Relaxed crystal structures

AlO(OH) (P21/m), relaxed in r2SCAN+rVV10:
{"group": "P2_1/m", "cell": {"a": 4.934, "b": 2.85, "c": 4.712, "beta": 110.43}, "sites": [["Al", "2e", 0.2418, 0.25, 0.0086], ["O", "2e", 0.6536, 0.25, 0.2153], ["O", "2e", 0.843, 0.25, 0.7808], ["H", "2e", 0.7344, 0.25, 0.4519]]}

BeAlO2(OH) (R3m), relaxed in r2SCAN+rVV10:
{"group": "R3m", "cell": {"a": 2.79, "c": 19.629}, "sites": [["Al", "3a", 0, 0, 0], ["Be", "3a", 0, 0, 0.8], ["O", "3a", 0, 0, 0.2855], ["O", "3a", 0, 0, 0.7192], ["O", "3a", 0, 0, 0.1607], ["H", "3a", 0, 0, 0.2166]]}

CoAlO2(OH)2 (Pm), relaxed in r2SCAN+rVV10:
{"group": "Pm", "cell": {"a": 4.907, "b": 2.844, "c": 4.681, "beta": 110.23}, "sites": [["Al", "1a", 0, 0, 0], ["Co", "1b", 0.5037, 0.5, 0.0138], ["O", "1a", 0.4046, 0, 0.2348], ["O", "1b", 0.9146, 0.5, 0.234], ["O", "1a", 0.5984, 0, 0.7972], ["O", "1b", 0.0954, 0.5, 0.7947], ["H", "1a", 0.4883, 0, 0.4761], ["H", "1b", 0.9911, 0.5, 0.4753]]}

AlO(OH) (R3m), relaxed in vdW-DF-cx:
{"group": "R3m", "cell": {"a": 2.866, "c": 13.317}, "sites": [["Al", "3a", 0, 0, 0], ["O", "3a", 0, 0, 0.4113], ["O", "3a", 0, 0, 0.5992], ["H", "3a", 0, 0, 0.4913]]}

AlO(OH) (P63mc), relaxed in r2SCAN+rVV10:
{"group": "P6_3mc", "cell": {"a": 2.849, "c": 8.879}, "sites": [["Al", "2a", 0, 0, 0], ["O", "2b", "1/3", "2/3", 0.1176], ["O", "2b", "1/3", "2/3", 0.4014], ["H", "2b", "1/3", "2/3", 0.2339]]}
